Relaxed surfaces of MgB12H10 (Imma)

Miller indices refer to the conventional cell with roughly a = 8.7 Å, b = 12.6 Å, c = 10.2 Å. A slab's termination, or an adsorbate's site, needn't be the most stable one. Unless it was free, the lattice is the bulk crystal's, which may come from another functional.

A (011) slab (48 B, 40 H and 4 Mg atoms), relaxed in r2SCAN with the first 39 atoms held:
92
Lattice="8.8259 0 0 4.413 8.2068 0 0 0 30.2298" pbc="T T F"
B 1.48 2.601 11.441
B 7.346 2.601 11.441
H 5.919 5.64 11.542
H 11.733 5.64 11.542
B 8.826 3.622 11.565
B 4.413 3.498 11.721
B 8.826 0.461 12.756
B 1.466 1.475 12.868
B 7.36 1.475 12.868
H 4.413 3.404 12.907
B 7.932 3.134 13.017
B 9.72 3.134 13.017
H 4.413 7.515 13.136
H 2.463 1.078 13.372
H 6.362 1.078 13.372
H 7.32 3.946 13.689
H 10.332 3.946 13.689
B 8.826 1.821 13.828
H 8.826 1.72 15.038
Mg 8.826 3.827 15.089
H 8.826 5.935 15.141
B 8.826 5.833 16.351
H 7.32 3.708 16.489
H 10.332 3.708 16.489
H 6.362 6.577 16.806
H 11.289 6.577 16.806
H 4.413 0.139 17.042
B 7.932 4.52 17.161
B 9.72 4.52 17.161
H 4.413 4.25 17.272
B 7.36 6.179 17.31
B 10.292 6.179 17.31
B 8.826 7.193 17.423
B 4.413 4.156 18.457
H 2.907 2.014 18.637
H 5.919 2.014 18.637
B 8.826 4.032 18.614
B 7.346 5.053 18.737
B 10.306 5.053 18.737
H 4.413 4.057 7.128
B 4.413 3.893 8.3
H 2.878 1.778 8.495
H 5.947 1.778 8.495
H 6.872 4.626 8.836
H 10.779 4.626 8.836
H 4.413 6.421 9.019
B 3.525 2.567 9.102
B 5.301 2.567 9.102
H 8.826 2.345 9.278
B 2.981 4.243 9.309
B 5.845 4.243 9.309
B 4.413 5.265 9.41
B 8.826 2.243 10.456
B 4.413 2.09 10.601
H 1.521 0.111 10.66
H 7.305 0.111 10.66
B 2.96 3.169 10.697
B 5.866 3.169 10.697
B 3.524 4.81 10.896
B 5.301 4.81 10.896
H 4.413 0.981 11.028
Mg 4.413 6.977 10.971
H 8.826 4.752 11.203
B 0.894 0.939 11.288
B 7.932 0.939 11.288
B 7.931 6.712 18.891
B 9.72 6.712 18.891
Mg 4.413 0.684 19.029
H 8.826 2.903 18.988
H 4.413 6.666 19.186
B 3.518 2.855 19.271
B 5.308 2.855 19.271
B 2.932 4.513 19.423
B 5.894 4.513 19.423
B 4.413 5.534 19.549
H 7.325 7.558 19.527
H 10.327 7.558 19.527
B 8.826 5.412 19.703
B 4.413 2.367 20.735
B 2.946 3.383 20.85
B 5.879 3.383 20.85
H 8.826 5.315 20.89
B 3.521 5.038 20.998
B 5.305 5.038 20.998
H 4.413 1.212 21.108
H 1.949 2.987 21.356
H 6.877 2.987 21.356
H 5.913 5.853 21.687
H 11.739 5.853 21.687
B 4.413 3.727 21.806
H 4.413 3.644 23.025
Mg 4.413 5.756 23.065

A (001) slab (72 B, 60 H and 6 Mg atoms), relaxed in r2SCAN:
138
Lattice="8.8259 0 0 0 12.8884 0 0 0 32.0944" pbc="T T F"
H 0 4.29 7.01
H 0 1.227 7.417
H 2.467 2.872 8.131
H 6.359 2.872 8.131
B 0 3.816 8.1
B 0 2.092 8.331
B 1.463 2.993 8.756
B 7.363 2.993 8.756
Mg 0 12.841 8.905
H 1.518 5.516 9.359
H 7.308 5.516 9.359
B 0.895 4.508 9.477
B 7.931 4.508 9.477
B 0.901 1.726 9.844
B 7.925 1.726 9.844
H 4.413 4.725 9.847
H 1.501 0.619 9.926
H 7.325 0.619 9.926
H 4.413 1.65 9.972
B 1.475 3.203 10.557
B 7.351 3.203 10.557
B 4.413 2.353 10.934
B 4.413 4.108 10.861
B 0 4.13 10.977
B 0 2.38 11.211
B 2.929 3.251 11.43
B 5.897 3.251 11.43
H 0 4.876 11.907
H 4.413 8.272 12.202
H 0 1.829 12.267
B 3.518 4.678 12.284
B 5.308 4.678 12.284
H 2.908 5.734 12.272
H 5.918 5.734 12.272
H 4.413 11.349 12.291
B 3.517 1.894 12.392
B 5.308 1.894 12.392
H 2.904 0.841 12.458
H 5.922 0.841 12.458
B 2.945 3.319 13.248
B 5.881 3.319 13.248
B 4.413 8.914 13.233
H 1.95 9.783 13.155
H 6.876 9.783 13.155
B 4.413 10.648 13.281
Mg 4.413 6.531 13.422
Mg 4.413 0.127 13.645
B 4.413 2.474 13.821
B 4.413 4.2 13.755
B 2.949 9.765 13.796
B 5.877 9.765 13.796
H 1.95 3.342 13.893
H 6.876 3.342 13.893
H 2.903 7.295 14.611
H 5.923 7.295 14.611
H 4.413 4.904 14.745
B 3.518 8.343 14.666
B 5.308 8.343 14.666
B 3.519 11.133 14.746
B 5.307 11.133 14.746
H 2.902 12.185 14.756
H 5.924 12.185 14.756
H 4.413 1.839 14.86
H 0 11.21 14.916
H 0 8.135 14.999
B 2.934 9.713 15.613
B 5.892 9.713 15.613
B 0 10.576 15.923
B 0 8.819 15.971
B 4.413 8.819 16.123
B 4.413 10.576 16.172
B 1.479 9.713 16.482
B 7.347 9.713 16.482
H 4.413 8.135 17.095
H 0 1.839 17.234
H 4.413 11.21 17.178
H 0 4.904 17.35
B 0.894 11.133 17.349
B 7.932 11.133 17.349
H 1.511 12.185 17.339
H 7.315 12.185 17.339
B 0.895 8.343 17.428
B 7.931 8.343 17.428
H 1.51 7.295 17.483
H 7.316 7.295 17.483
H 2.463 3.342 18.201
H 6.363 3.342 18.201
B 0 2.474 18.273
B 0 4.2 18.34
B 1.464 9.765 18.298
B 7.362 9.765 18.298
Mg 0 0.127 18.449
Mg 0 6.531 18.673
B 1.468 3.319 18.846
B 7.358 3.319 18.846
B 0 10.648 18.814
B 0 8.914 18.862
H 2.463 9.783 18.939
H 6.363 9.783 18.939
H 1.509 0.841 19.637
H 7.317 0.841 19.637
B 0.896 1.894 19.702
B 7.93 1.894 19.702
H 4.413 1.829 19.827
B 0.895 4.678 19.81
B 7.931 4.678 19.81
H 1.505 5.734 19.822
H 7.321 5.734 19.822
H 0 11.349 19.803
H 0 8.272 19.893
H 4.413 4.876 20.188
B 1.484 3.251 20.665
B 7.342 3.251 20.665
B 4.413 2.38 20.883
B 4.413 4.13 21.117
B 0 2.353 21.16
B 0 4.108 21.234
B 2.938 3.203 21.538
B 5.888 3.203 21.538
H 0 1.65 22.122
H 2.912 0.619 22.169
H 5.914 0.619 22.169
H 0 4.725 22.247
B 3.512 1.726 22.251
B 5.314 1.726 22.251
B 3.518 4.508 22.618
B 5.308 4.508 22.618
H 2.895 5.516 22.736
H 5.931 5.516 22.736
Mg 4.413 12.841 23.19
B 2.95 2.993 23.339
B 5.876 2.993 23.339
B 4.413 2.092 23.763
H 1.946 2.872 23.964
H 6.88 2.872 23.964
B 4.413 3.816 23.994
H 4.413 1.227 24.677
H 4.413 4.29 25.085

A (011) slab (48 B, 40 H and 4 Mg atoms), relaxed in r2SCAN with the first 35 atoms held:
92
Lattice="8.8259 0 0 4.413 8.2068 0 0 0 29.0711" pbc="T T F"
B 0.894 0.943 11.392
B 7.932 0.943 11.392
B 1.48 2.601 11.544
B 7.346 2.601 11.544
H 5.919 5.64 11.644
H 11.733 5.64 11.644
B 8.826 3.622 11.667
B 4.413 3.498 11.824
B 8.826 0.461 12.859
B 1.466 1.475 12.971
B 7.36 1.475 12.971
H 4.413 3.404 13.009
B 7.932 3.134 13.12
B 9.72 3.134 13.12
H 4.413 7.515 13.239
H 2.463 1.078 13.475
H 6.362 1.078 13.475
H 7.32 3.946 13.792
H 10.332 3.946 13.792
B 8.826 1.821 13.93
H 8.826 1.72 15.141
Mg 8.826 3.827 15.192
H 8.826 5.935 15.243
B 8.826 5.833 16.453
H 7.32 3.708 16.592
H 10.332 3.708 16.592
H 6.362 6.577 16.909
H 11.289 6.577 16.909
H 4.413 0.139 17.145
B 7.932 4.52 17.264
B 9.72 4.52 17.264
H 4.413 4.25 17.375
B 7.36 6.179 17.413
B 10.292 6.179 17.413
B 8.826 7.193 17.525
H 4.413 1.035 5.742
Mg 4.413 1.904 7.186
H 4.413 4.025 7.263
B 4.413 3.92 8.472
H 2.906 1.796 8.609
H 5.92 1.796 8.609
H 6.876 4.665 8.929
H 10.776 4.665 8.929
H 4.413 6.433 9.165
B 3.519 2.607 9.281
B 5.306 2.607 9.281
H 8.826 2.338 9.394
B 2.947 4.266 9.433
B 5.879 4.266 9.433
B 4.413 5.279 9.545
B 8.826 2.242 10.58
B 4.413 2.119 10.735
H 1.507 0.1 10.76
H 7.319 0.1 10.76
B 2.933 3.14 10.859
B 5.893 3.14 10.859
B 3.519 4.797 11.012
B 5.307 4.797 11.012
H 4.413 0.989 11.104
Mg 4.413 6.972 11.206
H 8.826 4.752 11.298
B 4.413 4.154 18.567
H 2.896 2.014 18.737
H 5.93 2.014 18.737
B 8.826 4.034 18.717
B 7.349 5.056 18.838
B 10.303 5.056 18.838
B 7.932 6.713 18.992
B 9.72 6.713 18.992
H 8.826 2.904 19.088
Mg 4.413 0.677 19.167
H 4.413 6.674 19.218
B 3.515 2.856 19.361
B 5.311 2.856 19.361
B 2.936 4.531 19.515
B 5.89 4.531 19.515
B 4.413 5.559 19.632
H 7.319 7.556 19.624
H 10.333 7.556 19.624
B 8.826 5.413 19.805
B 4.413 2.374 20.833
B 2.929 3.422 20.939
B 5.897 3.422 20.939
H 8.826 5.315 20.989
B 3.494 5.138 21.109
B 5.332 5.138 21.109
H 4.413 1.249 21.272
H 1.951 3.017 21.474
H 6.875 3.017 21.474
B 4.413 3.838 21.656
H 5.947 5.909 21.769
H 11.705 5.909 21.769

A (013) slab (96 B, 80 H and 8 Mg atoms), relaxed in r2SCAN with the first 131 atoms held:
184
Lattice="8.8259 0 0 4.413 19.9893 0 0 0 32.2911" pbc="T T F"
B 8.826 0.711 11.551
B 8.826 12.224 11.586
H 6.362 13.088 11.707
H 11.289 13.088 11.707
B 7.346 19.765 11.652
B 10.306 19.765 11.652
H 7.32 17.16 11.931
H 10.332 17.16 11.931
H 4.413 18.111 11.893
B 8.826 13.898 12.026
B 7.932 18.185 12.175
B 9.72 18.185 12.175
B 7.36 12.924 12.328
B 10.292 12.924 12.328
H 7.32 10.331 12.562
H 10.332 10.331 12.562
H 8.826 1.097 12.675
B 3.519 0.895 12.884
B 5.307 0.895 12.884
B 7.932 11.343 12.854
B 9.72 11.343 12.854
Mg 8.826 16.114 12.869
H 4.413 11.141 13.063
H 2.907 1.907 13.176
H 5.919 1.907 13.176
B 7.36 19.303 13.41
B 10.292 19.303 13.41
B 7.932 14.042 13.563
B 9.72 14.042 13.563
H 4.413 4.31 13.713
B 8.826 18.329 13.712
H 4.413 14.116 13.845
H 7.32 15.068 13.807
H 10.332 15.068 13.807
H 6.362 19.14 14.031
H 11.289 19.14 14.031
B 7.346 12.462 14.086
B 10.306 12.462 14.086
B 4.413 0.014 14.152
B 4.413 11.527 14.187
B 8.826 11.476 14.38
Mg 4.413 2.357 14.507
H 4.413 7.28 14.494
H 8.826 17.423 14.521
B 4.413 13.227 14.634
B 8.826 13.176 14.827
B 4.413 4.7 14.863
B 2.933 12.241 14.929
B 5.893 12.241 14.929
H 1.949 5.563 14.984
H 6.876 5.563 14.984
H 2.907 9.635 15.207
H 5.919 9.635 15.207
H 8.826 10.587 15.17
H 4.413 0.404 15.302
B 4.413 6.374 15.303
B 3.519 10.661 15.451
B 5.307 10.661 15.451
B 2.947 5.4 15.605
B 5.879 5.4 15.605
H 2.907 2.806 15.839
H 5.919 2.806 15.839
H 8.826 13.562 15.952
B 3.519 3.819 16.13
B 5.307 3.819 16.13
Mg 4.413 8.589 16.146
B 3.519 13.36 16.161
B 5.307 13.36 16.161
H 8.826 3.616 16.339
H 5.919 14.372 16.452
H 11.733 14.372 16.452
B 2.947 11.779 16.686
B 5.879 11.779 16.686
B 3.519 6.518 16.84
B 5.307 6.518 16.84
B 4.413 10.804 16.988
H 4.413 16.775 16.99
H 8.826 6.592 17.121
H 2.907 7.543 17.084
H 5.919 7.543 17.084
H 6.876 11.615 17.307
H 10.775 11.615 17.307
B 2.933 4.938 17.363
B 5.893 4.938 17.363
B 4.413 12.479 17.428
B 8.826 4.003 17.464
B 4.413 3.952 17.657
H 4.413 9.899 17.797
Mg 4.413 14.822 17.784
H 4.413 19.744 17.77
B 8.826 5.702 17.911
B 4.413 5.651 18.104
B 4.413 17.165 18.139
B 1.48 4.716 18.205
B 7.346 4.716 18.205
H 6.876 18.028 18.26
H 10.775 18.028 18.26
H 4.413 3.063 18.446
H 1.506 2.111 18.484
H 7.32 2.111 18.484
H 4.413 12.869 18.578
B 4.413 18.839 18.579
B 0.894 3.136 18.728
B 7.932 3.136 18.728
B 5.879 17.865 18.881
B 11.773 17.865 18.881
H 5.919 15.271 19.115
H 11.733 15.271 19.115
H 4.413 6.038 19.228
Mg 8.826 1.065 19.422
B 7.932 5.835 19.437
B 9.72 5.835 19.437
B 5.307 16.284 19.407
B 12.345 16.284 19.407
H 8.826 16.081 19.616
H 7.32 6.848 19.729
H 10.332 6.848 19.729
B 1.466 4.254 19.963
B 7.36 4.254 19.963
B 5.307 18.983 20.116
B 12.345 18.983 20.116
B 8.826 3.28 20.265
H 1.506 0.019 20.36
H 7.32 0.019 20.36
H 8.826 19.057 20.398
H 2.463 4.091 20.584
H 6.362 4.091 20.584
B 5.893 17.403 20.639
B 11.759 17.403 20.639
B 8.826 4.954 20.705
B 8.826 16.468 20.74
H 4.413 19.425 7.151
Mg 4.413 17.456 7.913
H 8.826 2.459 8.017
B 4.413 19.825 8.307
H 2.465 0.688 8.439
H 6.361 0.688 8.439
B 8.826 1.508 8.78
B 1.466 0.517 9.056
B 7.36 0.517 9.056
H 5.918 17.908 9.221
H 11.734 17.908 9.221
B 5.305 18.917 9.554
B 12.347 18.917 9.554
Mg 8.826 3.756 9.821
H 8.826 18.666 9.782
B 0.893 1.601 10.311
B 7.933 1.601 10.311
H 8.826 11.796 10.44
H 4.413 1.648 10.564
H 1.509 2.627 10.583
H 7.317 2.627 10.583
B 1.482 0.011 10.809
B 7.344 0.011 10.809
B 8.826 19.051 10.91
B 4.413 19.005 11.094
H 8.826 14.803 11.213
Mg 8.826 9.809 11.334
B 4.413 0.76 11.358
B 4.413 16.413 20.936
H 8.826 2.351 21.057
B 8.826 18.188 21.175
B 4.413 18.115 21.383
B 7.415 17.186 21.502
B 10.237 17.186 21.502
H 7.243 14.592 21.681
H 10.409 14.592 21.681
H 4.413 15.522 21.719
H 8.826 5.321 21.834
B 7.938 15.523 21.92
B 9.714 15.523 21.92
H 4.413 18.5 22.504
B 7.938 18.441 22.667
B 9.714 18.441 22.667
H 7.243 19.369 22.912
H 10.409 19.369 22.912
B 7.501 16.756 23.169
B 10.151 16.756 23.169
B 8.826 15.575 23.472
B 8.826 17.646 24.004
H 6.905 16.502 24.184
H 10.746 16.502 24.184
H 8.826 14.811 24.369
H 8.826 17.882 25.158

A (031) slab (72 B, 60 H and 6 Mg atoms), relaxed in r2SCAN with the first 72 atoms held:
138
Lattice="8.8259 0 0 4.413 16.5512 0 0 0 29.0872" pbc="T T F"
H 2.907 8.317 11.779
H 5.919 8.317 11.779
B 8.826 3.869 11.94
B 7.932 5.41 11.864
B 9.72 5.41 11.864
H 4.413 5.7 11.897
Mg 4.413 9.699 12.034
B 8.826 15.529 12.128
H 4.413 13.698 12.172
B 7.932 13.987 12.205
B 9.72 13.987 12.205
H 5.919 11.081 12.29
H 11.733 11.081 12.29
H 7.32 5.798 12.844
H 10.332 5.798 12.844
H 6.362 15.96 12.886
H 11.289 15.96 12.886
H 8.826 3.197 12.952
H 8.826 11.692 13.02
B 7.36 15.369 13.136
B 10.292 15.369 13.136
B 8.826 12.86 13.243
B 4.413 13.043 13.165
B 3.519 11.514 13.251
B 5.307 11.514 13.251
B 8.826 16.203 13.723
B 7.346 13.695 13.843
B 10.306 13.695 13.843
H 4.413 0.846 13.946
Mg 8.826 5.018 14.013
H 4.413 9.191 14.08
B 5.893 12.893 14.183
B 11.759 12.893 14.183
B 4.413 10.384 14.303
B 4.413 13.728 14.783
B 7.932 15.074 14.775
B 9.72 15.074 14.775
B 5.879 11.219 14.89
B 11.773 11.219 14.89
B 8.826 13.544 14.861
H 4.413 14.896 15.006
H 8.826 6.84 15.074
H 6.876 10.627 15.14
H 10.775 10.627 15.14
H 1.506 4.238 15.182
H 7.32 4.238 15.182
H 7.32 15.507 15.736
H 10.332 15.507 15.736
B 3.519 12.6 15.821
B 5.307 12.6 15.821
B 4.413 11.058 15.898
H 8.826 12.889 15.854
Mg 4.413 0.337 15.992
H 4.413 4.337 16.129
B 8.826 6.168 16.086
H 2.907 1.719 16.247
H 5.919 1.719 16.247
B 7.932 4.626 16.162
B 9.72 4.626 16.162
H 2.463 6.599 16.843
H 6.362 6.599 16.843
H 5.919 12.988 16.801
H 11.733 12.988 16.801
H 4.413 10.386 16.909
H 8.826 2.33 16.977
B 4.413 3.682 17.122
B 7.36 6.007 17.093
B 10.292 6.007 17.093
B 3.519 2.152 17.208
B 5.307 2.152 17.208
B 8.826 3.498 17.2
B 8.826 6.842 17.68
H 4.413 9.056 7.168
H 2.886 6.406 7.261
H 5.94 6.406 7.261
B 4.413 8.349 8.123
Mg 8.826 2.63 8.23
H 8.826 6.511 8.196
B 3.523 6.806 8.187
B 5.303 6.806 8.187
H 1.494 3.868 8.308
H 7.332 3.868 8.308
H 6.878 8.753 8.95
H 10.774 8.753 8.95
H 4.413 4.498 9.082
B 8.826 5.871 9.192
B 2.968 8.176 9.163
B 5.858 8.176 9.163
B 7.925 4.348 9.305
B 9.727 4.348 9.305
B 4.413 5.681 9.258
B 4.413 9.013 9.757
B 2.956 6.535 9.861
B 5.87 6.535 9.861
H 4.413 10.208 10.004
H 8.826 1.994 10.098
B 7.33 5.708 10.222
B 10.322 5.708 10.222
B 8.826 3.209 10.364
B 8.826 6.547 10.819
B 3.524 7.891 10.819
B 5.302 7.891 10.819
B 1.474 4.032 10.934
B 7.352 4.032 10.934
B 4.413 6.359 10.908
H 8.826 7.71 11.044
H 2.467 3.431 11.174
H 6.359 3.431 11.174
H 8.826 16.218 11.155
H 7.323 13.595 11.258
H 10.329 13.595 11.258
B 1.462 4.356 17.8
B 7.364 4.356 17.8
H 8.826 8.024 17.848
Mg 4.413 12.171 17.804
B 2.92 3.544 18.129
B 5.906 3.544 18.129
H 8.826 16.383 18.076
B 4.413 1.027 18.275
B 4.413 4.391 18.724
B 8.826 4.207 18.819
B 7.934 5.748 18.754
B 9.718 5.748 18.754
B 2.943 1.87 18.852
B 5.883 1.87 18.852
H 4.413 5.555 18.946
H 1.948 1.28 19.121
H 6.878 1.28 19.121
B 3.513 3.265 19.747
B 5.313 3.265 19.747
H 7.31 6.152 19.692
H 10.342 6.152 19.692
H 8.826 3.515 19.799
B 4.413 1.725 19.853
H 2.905 3.663 20.76
H 5.921 3.663 20.76
H 4.413 1.095 20.919
Mg 4.413 2.963 21.787
